Relaxed crystal structures

CsSrBr3 (Pnma), relaxed in PBE:
{"group": "Pnma", "cell": {"a": 8.547, "b": 11.908, "c": 8.315}, "sites": [["Cs", "4c", 0.0538, 0.25, 0.985], ["Sr", "4b", 0, 0, 0.5], ["Br", "4c", 0.4813, 0.25, 0.0771], ["Br", "8d", 0.2918, 0.0404, 0.7063]]}

Cs3LuBr6 (P21/c), relaxed in PBE:
{"group": "P2_1/n", "cell": {"a": 8.441, "b": 8.85, "c": 12.095, "beta": 89.31}, "sites": [["Lu", "2a", 0, 0, 0], ["Cs", "2d", 0, 0, 0.5], ["Cs", "4e", 0.5239, 0.9312, 0.2517], ["Br", "4e", 0.1062, 0.0361, 0.2142], ["Br", "4e", 0.7357, 0.1727, 0.0515], ["Br", "4e", 0.1627, 0.2609, 0.9383]]}

Cs3Lu2Br9 (P-3m1), relaxed in PBE:
{"group": "P-3m1", "cell": {"a": 7.941, "c": 9.995}, "sites": [["Cs", "1a", 0, 0, 0], ["Cs", "2d", "1/3", "2/3", 0.6422], ["Lu", "2d", "1/3", "2/3", 0.1761], ["Br", "3e", 0.5, 0, 0], ["Br", "6i", 0.1695, 0.8305, 0.3176]]}

Cs2BaBr4 (I-42d), relaxed in PBE:
{"group": "I-42d", "cell": {"a": 10.333, "c": 10.816}, "sites": [["Ba", "4a", 0, 0, 0], ["Cs", "8d", 0.3911, 0.25, 0.125], ["Br", "16e", 0.0677, 0.3099, 0.9635]]}

CsSrBr3 (Cmcm), relaxed in PBE:
{"group": "Cmcm", "cell": {"a": 4.598, "b": 15.549, "c": 11.526}, "sites": [["Sr", "4a", 0, 0, 0], ["Cs", "4c", 0, 0.2553, 0.25], ["Br", "4c", 0, 0.9364, 0.25], ["Br", "8f", 0, 0.6288, 0.4507]]}

Cs3Br2Cl (Immm), relaxed in PBE:
{"group": "Immm", "cell": {"a": 5.145, "b": 15.46, "c": 7.299}, "sites": [["Cl", "2a", 0, 0, 0], ["Br", "4g", 0, 0.332, 0], ["Cs", "2c", 0.5, 0.5, 0], ["Cs", "4h", 0, 0.3404, 0.5]]}

Cs3LuBr6 (R-3c), relaxed in PBE:
{"group": "R-3c", "cell": {"a": 13.669, "c": 17.29}, "sites": [["Lu", "6b", 0, 0, 0], ["Cs", "18e", 0.3576, 0, 0.25], ["Br", "36f", 0.1749, 0.0189, 0.0921]]}

CsLuBr4 (I41/a), relaxed in PBE:
{"group": "I4_1/a", "origin": 2, "cell": {"a": 7.892, "c": 17.615}, "sites": [["Lu", "4a", 0, 0.25, 0.125], ["Cs", "4b", 0, 0.25, 0.625], ["Br", "16f", 0.1456, 0.0155, 0.2074]]}

CsAcBr4 (P4/nbm), relaxed in PBE:
{"group": "P4/nbm", "origin": 1, "cell": {"a": 7.304, "c": 8.931}, "sites": [["Ac", "2a", 0, 0, 0], ["Cs", "2b", 0, 0, 0.5], ["Br", "8m", 0.1909, 0.6909, 0.1988]]}
